Relaxed crystal structures

CoGa2Se4 (I-4), relaxed in r2SCAN:
{"group": "I-4", "cell": {"a": 5.533, "c": 10.934}, "sites": [["Co", "2a", 0, 0, 0], ["Ga", "2b", 0, 0, 0.5], ["Ga", "2c", 0, 0.5, 0.25], ["Se", "8g", 0.2387, 0.2594, 0.8699]]}

NiGa2Se4 (P1), relaxed in r2SCAN:
{"group": "P1", "cell": {"a": 5.577, "b": 6.622, "c": 10.331, "alpha": 78.93, "beta": 74.38, "gamma": 65.37}, "sites": [["Ni", "1a", 0, 0, 0], ["Ni", "1a", 0.0366, 0.4561, 0.4829], ["Ga", "1a", 0.2587, 0.3656, 0.1137], ["Ga", "1a", 0.2838, 0.8443, 0.618], ["Ga", "1a", 0.4958, 0.7375, 0.2422], ["Ga", "1a", 0.5447, 0.2228, 0.7412], ["Se", "1a", 0.1208, 0.7956, 0.4348], ["Se", "1a", 0.1442, 0.3012, 0.9201], ["Se", "1a", 0.3946, 0.6788, 0.0421], ["Se", "1a", 0.4187, 0.1606, 0.5502], ["Se", "1a", 0.6291, 0.0521, 0.1909], ["Se", "1a", 0.6759, 0.5401, 0.6807], ["Se", "1a", 0.8756, 0.4146, 0.301], ["Se", "1a", 0.9099, 0.8974, 0.8122]]}

CoGa2Te4 (I-4), relaxed in r2SCAN:
{"group": "I-4", "cell": {"a": 5.977, "c": 11.853}, "sites": [["Co", "2a", 0, 0, 0], ["Ga", "2b", 0, 0, 0.5], ["Ga", "2c", 0, 0.5, 0.25], ["Te", "8g", 0.2328, 0.2598, 0.8699]]}

ZnFeGaSe4 (I-4), relaxed in r2SCAN:
{"group": "I-4", "cell": {"a": 5.541, "c": 11.054}, "sites": [["Zn", "2a", 0, 0, 0], ["Ga", "2b", 0, 0, 0.5], ["Fe", "2c", 0, 0.5, 0.25], ["Se", "8g", 0.2468, 0.2595, 0.8686]]}

CsCoTaTe4 (I-4), relaxed in r2SCAN:
{"group": "I-4", "cell": {"a": 9.439, "c": 6.021}, "sites": [["Co", "2a", 0, 0, 0], ["Ta", "2b", 0, 0, 0.5], ["Cs", "2c", 0, 0.5, 0.25], ["Te", "8g", 0.1972, 0.1067, 0.2454]]}

CsFeTaTe4 (I-4), relaxed in r2SCAN:
{"group": "I-4", "cell": {"a": 9.502, "c": 5.984}, "sites": [["Fe", "2a", 0, 0, 0], ["Ta", "2b", 0, 0, 0.5], ["Cs", "2c", 0, 0.5, 0.25], ["Te", "8g", 0.1999, 0.1083, 0.2504]]}

CsFeNbSe4 (I-4), relaxed in r2SCAN:
{"group": "I-4", "cell": {"a": 8.866, "c": 5.769}, "sites": [["Fe", "2a", 0, 0, 0], ["Nb", "2b", 0, 0, 0.5], ["Cs", "2c", 0, 0.5, 0.25], ["Se", "8g", 0.1917, 0.1089, 0.2514]]}

CsFeVSe4 (I-4), relaxed in r2SCAN:
{"group": "I-4", "cell": {"a": 8.737, "c": 5.584}, "sites": [["Fe", "2a", 0, 0, 0], ["V", "2b", 0, 0, 0.5], ["Cs", "2c", 0, 0.5, 0.25], ["Se", "8g", 0.1901, 0.1032, 0.2648]]}
